Relaxed structures: Pmmn Cu3Sn(100) on F-43m ZnS(110)

4 cells of Cu3Sn(100) on 5 of ZnS(110), with [010] along [001]; the film is strained by −0.2% and −1.6% in the plane and +1.1% along its normal. The learned potential PET-MAD placed the film on the substrate, for up to three pairs of terminations. DFT then relaxed up to 6 Å on each side of the interface, with the rest of the substrate held and the rest of the film rigid, and the same atoms of each slab alone.

The interface (72 Cu, 50 S, 24 Sn and 50 Zn atoms), relaxed in r2SCAN+rVV10:
196
Lattice="0 5.3705 0 -18.9875 0 0 0 0 44.8" pbc="T T F"
S -15.192 4.121 7.211
S -11.394 4.121 7.211
S -7.597 4.121 7.211
S -3.799 4.121 7.211
S -0.002 4.121 7.211
Zn -17.092 3.067 7.776
Zn -13.294 3.067 7.776
Zn -9.497 3.067 7.776
Zn -5.699 3.067 7.776
Zn -1.902 3.067 7.776
Zn -15.188 5.366 9.151
Zn -11.391 5.366 9.151
Zn -7.593 5.366 9.151
Zn -3.796 5.366 9.151
Zn 0.002 5.366 9.151
S -17.088 1.343 9.253
S -13.29 1.343 9.253
S -9.493 1.343 9.253
S -5.695 1.343 9.253
S -1.898 1.343 9.253
S -15.189 4.047 11.11
S -11.391 4.047 11.11
S -7.594 4.047 11.11
S -3.796 4.047 11.11
S 0.001 4.047 11.11
Zn -17.087 2.696 11.159
Zn -13.29 2.696 11.159
Zn -9.493 2.696 11.159
Zn -5.695 2.696 11.159
Zn -1.898 2.696 11.159
Zn -15.19 0 13.03
Zn -11.393 0 13.03
Zn -7.595 0 13.03
Zn -3.797 0 13.03
Zn 0 0 13.03
S -17.089 1.343 13.03
S -13.291 1.343 13.03
S -9.494 1.343 13.03
S -5.696 1.343 13.03
S -1.899 1.343 13.03
Zn -17.089 2.685 14.928
Zn -13.291 2.685 14.928
Zn -9.494 2.685 14.928
Zn -5.696 2.685 14.928
Zn -1.899 2.685 14.928
S -15.19 4.028 14.928
S -11.393 4.028 14.928
S -7.595 4.028 14.928
S -3.797 4.028 14.928
S 0 4.028 14.928
Zn -15.19 0 16.827
Zn -11.393 0 16.827
Zn -7.595 0 16.827
Zn -3.797 0 16.827
Zn 0 0 16.827
S -17.089 1.343 16.827
S -13.291 1.343 16.827
S -9.494 1.343 16.827
S -5.696 1.343 16.827
S -1.899 1.343 16.827
Zn -17.089 2.685 18.726
Zn -13.291 2.685 18.726
Zn -9.494 2.685 18.726
Zn -5.696 2.685 18.726
Zn -1.899 2.685 18.726
S -15.19 4.028 18.726
S -11.393 4.028 18.726
S -7.595 4.028 18.726
S -3.797 4.028 18.726
S 0 4.028 18.726
Zn -18.977 0 20.611
Zn -11.389 0.015 20.618
S -17.079 1.333 20.622
S -13.295 1.35 20.632
S -5.71 1.334 20.629
S -1.905 1.298 20.572
S -9.491 1.355 20.642
Zn -15.19 5.367 20.624
Zn -7.599 5.365 20.627
Zn -3.817 5.364 20.618
Zn -1.907 2.648 22.443
S 0 3.942 22.435
Zn -17.088 2.645 22.538
Zn -13.312 2.738 22.5
Zn -9.48 2.718 22.536
S -3.81 3.947 22.453
S -15.228 4.038 22.54
S -11.393 4.049 22.531
S -7.568 4.027 22.541
Zn -5.704 2.635 22.558
S -1.888 1.215 24.23
Zn -15.237 0.006 24.438
Zn -11.426 0.064 24.39
S -13.37 1.403 24.401
S -9.443 1.374 24.443
Zn -3.726 5.19 24.371
Zn -0.074 5.171 24.358
Zn -7.552 5.351 24.44
S -17.262 1.313 24.452
S -5.546 1.321 24.479
Sn -1.807 3.798 26.447
Cu -18.346 2.402 26.474
Cu -13.651 2.385 26.519
Cu -9.027 2.394 26.52
Cu -4.372 2.377 26.472
Cu -2.097 1.175 26.563
Sn -15.977 3.792 26.57
Sn -11.319 3.809 26.581
Sn -6.638 3.825 26.57
Cu -16.201 1.113 26.66
Cu -6.749 1.159 26.666
Cu -18.388 4.916 26.738
Cu -13.662 5.081 26.676
Cu -8.924 5.092 26.701
Cu -11.464 1.111 26.804
Cu -4.148 4.891 26.767
Sn -0.303 1.11 28.651
Cu -16.949 2.485 28.746
Cu -7.447 2.466 28.719
Cu -2.714 2.494 28.659
Cu -2.624 5.124 28.746
Sn -14.543 1.09 28.76
Sn -9.779 1.087 28.829
Sn -5.016 1.066 28.756
Cu -12.2 2.485 28.768
Cu -4.953 3.733 28.807
Cu -14.399 3.76 28.796
Cu -9.648 3.763 28.753
Cu -0.206 3.76 28.83
Cu -16.914 5.127 28.768
Cu -12.183 5.109 28.819
Cu -7.409 5.133 28.808
Cu -1.975 1.096 30.849
Cu -16.253 1.1 30.893
Cu -11.518 1.097 30.91
Cu -6.747 1.095 30.893
Cu -18.438 2.434 30.899
Cu -4.155 2.432 30.905
Cu -13.683 2.466 30.919
Cu -8.903 2.467 30.922
Sn -16.076 3.781 30.945
Sn -1.825 3.775 30.945
Cu -18.429 5.133 30.892
Cu -13.679 5.102 30.926
Cu -8.916 5.098 30.931
Cu -4.161 5.116 30.909
Sn -11.296 3.774 30.953
Sn -6.545 3.77 30.951
Sn -14.562 1.094 33.047
Sn -9.815 1.094 33.047
Sn -5.068 1.094 33.047
Sn -0.322 1.094 33.047
Cu -16.947 2.424 33.077
Cu -12.2 2.424 33.077
Cu -7.454 2.424 33.077
Cu -2.707 2.424 33.077
Cu -14.366 3.78 33.092
Cu -9.619 3.78 33.092
Cu -4.872 3.78 33.092
Cu -0.126 3.78 33.092
Cu -16.945 5.134 33.079
Cu -12.198 5.134 33.079
Cu -7.451 5.134 33.079
Cu -2.704 5.134 33.079
Cu -16.177 1.095 35.217
Cu -11.43 1.095 35.217
Cu -6.683 1.095 35.217
Cu -1.936 1.095 35.217
Cu -18.455 2.387 35.233
Cu -13.708 2.387 35.233
Cu -8.961 2.387 35.233
Cu -4.215 2.387 35.233
Sn -16.078 3.78 35.218
Sn -11.331 3.78 35.218
Sn -6.585 3.78 35.218
Sn -1.838 3.78 35.218
Cu -18.455 5.17 35.234
Cu -13.708 5.17 35.234
Cu -8.961 5.17 35.234
Cu -4.214 5.17 35.234
Cu -16.942 2.406 37.304
Cu -12.195 2.406 37.304
Cu -7.448 2.406 37.304
Cu -2.701 2.406 37.304
Cu -14.405 3.78 37.313
Cu -9.659 3.78 37.313
Cu -4.912 3.78 37.313
Cu -0.165 3.78 37.313
Cu -16.941 5.152 37.306
Cu -12.194 5.152 37.306
Cu -7.447 5.152 37.306
Cu -2.7 5.152 37.306
Sn -14.558 1.095 37.64
Sn -9.811 1.095 37.64
Sn -5.064 1.095 37.64
Sn -0.317 1.095 37.64

The strained slab of Pmmn Cu3Sn(100) alone (72 Cu and 24 Sn atoms), relaxed in r2SCAN+rVV10:
96
Lattice="0 5.3705 0 -18.9875 0 0 0 0 25.6" pbc="T T F"
Sn -16.073 3.753 7.16
Sn -11.326 3.754 7.161
Sn -6.578 3.754 7.161
Sn -1.831 3.753 7.16
Cu -16.211 1.068 7.463
Cu -11.465 1.068 7.464
Cu -6.718 1.068 7.464
Cu -1.969 1.068 7.463
Cu -18.426 2.417 7.465
Cu -13.679 2.418 7.466
Cu -8.932 2.419 7.466
Cu -4.184 2.418 7.466
Cu -18.426 5.089 7.466
Cu -13.679 5.089 7.466
Cu -8.932 5.089 7.466
Cu -4.184 5.089 7.466
Sn -14.548 1.068 9.562
Sn -9.801 1.068 9.562
Sn -5.054 1.068 9.561
Sn -0.307 1.068 9.561
Cu -16.914 2.467 9.554
Cu -12.167 2.467 9.555
Cu -7.42 2.467 9.555
Cu -2.672 2.467 9.554
Cu -14.456 3.754 9.562
Cu -9.709 3.754 9.562
Cu -4.961 3.753 9.562
Cu -0.215 3.753 9.561
Cu -16.914 5.039 9.555
Cu -12.167 5.04 9.555
Cu -7.42 5.04 9.555
Cu -2.673 5.04 9.554
Cu -16.259 1.068 11.699
Cu -11.512 1.068 11.699
Cu -6.764 1.068 11.699
Cu -2.017 1.068 11.699
Cu -18.418 2.429 11.707
Cu -13.671 2.429 11.707
Cu -8.923 2.429 11.707
Cu -4.176 2.429 11.707
Cu -18.417 5.077 11.708
Cu -13.67 5.077 11.708
Cu -8.923 5.078 11.708
Cu -4.176 5.078 11.708
Sn -16.048 3.753 11.763
Sn -11.301 3.753 11.764
Sn -6.554 3.753 11.764
Sn -1.807 3.754 11.763
Sn -14.563 1.068 13.848
Sn -9.816 1.068 13.848
Sn -5.07 1.068 13.848
Sn -0.323 1.068 13.848
Cu -16.948 2.397 13.878
Cu -12.201 2.397 13.878
Cu -7.455 2.397 13.878
Cu -2.708 2.397 13.878
Cu -14.367 3.754 13.892
Cu -9.62 3.754 13.892
Cu -4.874 3.754 13.892
Cu -0.127 3.754 13.892
Cu -16.946 5.107 13.879
Cu -12.199 5.107 13.879
Cu -7.452 5.107 13.879
Cu -2.705 5.107 13.879
Cu -16.178 1.068 16.018
Cu -11.431 1.068 16.018
Cu -6.684 1.068 16.018
Cu -1.938 1.068 16.018
Cu -18.456 2.361 16.033
Cu -13.71 2.361 16.033
Cu -8.963 2.361 16.033
Cu -4.216 2.361 16.033
Sn -16.079 3.753 16.018
Sn -11.333 3.753 16.018
Sn -6.586 3.753 16.018
Sn -1.839 3.753 16.018
Cu -18.456 5.144 16.034
Cu -13.709 5.144 16.034
Cu -8.962 5.144 16.034
Cu -4.215 5.144 16.034
Cu -16.943 2.38 18.104
Cu -12.196 2.38 18.104
Cu -7.449 2.38 18.104
Cu -2.702 2.38 18.104
Cu -14.407 3.753 18.113
Cu -9.66 3.753 18.113
Cu -4.913 3.753 18.113
Cu -0.166 3.753 18.113
Cu -16.942 5.126 18.106
Cu -12.195 5.126 18.106
Cu -7.448 5.126 18.106
Cu -2.701 5.126 18.106
Sn -14.559 1.069 18.44
Sn -9.812 1.069 18.44
Sn -5.065 1.069 18.44
Sn -0.319 1.069 18.44
